Relaxed point defects in Sc6PtNi14Si7 (R3m)

Each is one defect in a periodic cell, named by the atoms that it adds and removes. Nearby atoms may have rearranged, and its site needn't be the most stable one. Unless it was free, the lattice is the bulk crystal's, which may come from another functional.

One interstitial He atom (HeNi28Pt2Sc12Si14, net moment 0.5 μB), relaxed in r2SCAN with the lattice free:
57
Lattice="-8.084 -0.0001 0 12.1259 -7.0005 0.0001 8.0841 4.6671 13.1706" pbc="T T T"
Ni 6.785 -5.426 1.085
Ni 9.366 -5.426 1.085
Ni -0.009 -3.191 1.085
Sc 4.033 -4.771 1.388
Sc -1.952 -1.136 1.388
Sc 1.934 -1.136 1.388
Ni 2.048 -3.494 2.54
Ni 6.018 -3.494 2.539
Ni -4.051 -0.055 2.54
Pt -0.009 -0.014 3.143
Si 4.033 -2.348 3.21
Si 6.097 -5.823 3.257
Si 10.053 -5.823 3.257
Ni 8.075 -4.681 3.271
Si 8.075 -2.397 3.257
Ni 12.117 -4.536 4.056
Ni 2.138 -1.254 4.056
Ni 5.928 -1.254 4.057
Sc 6.371 -3.698 5.188
Sc 9.779 -3.698 5.188
Sc 4.033 0.353 5.188
Ni 8.075 -1.5 5.457
Ni -1.296 0.729 5.457
Ni 1.278 0.729 5.457
Ni 4.033 -2.348 5.579
Si 12.117 -4.624 6.505
Si 2.062 -1.21 6.504
Si 6.005 -1.209 6.505
Ni 10.827 -3.092 7.677
Ni 13.407 -3.092 7.677
Ni 4.033 -0.859 7.677
Sc 8.075 -2.554 7.924
Sc 2.191 1.256 7.924
Sc 5.876 1.256 7.924
Ni 6.097 -1.156 9.084
Ni 10.053 -1.156 9.084
Ni -0.009 2.27 9.085
Si 8.075 -0.014 9.75
Pt 4.033 2.319 9.763
Si 10.148 -3.484 9.856
Si 14.086 -3.484 9.856
Ni 12.117 -2.347 9.851
Si 12.117 -0.074 9.856
Ni 16.159 -2.195 10.607
Ni 6.187 1.077 10.607
Ni 9.964 1.077 10.607
Sc 10.37 -1.339 11.721
Sc 13.865 -1.339 11.721
Sc 8.075 2.636 11.722
Ni 8.075 -0.014 12.144
Ni 12.117 0.832 12.05
Ni 2.745 3.063 12.05
Ni 5.321 3.063 12.051
He 12.114 -2.352 12.99
Si 16.159 -2.28 13.073
Si 6.113 1.119 13.073
Si 10.038 1.119 13.073
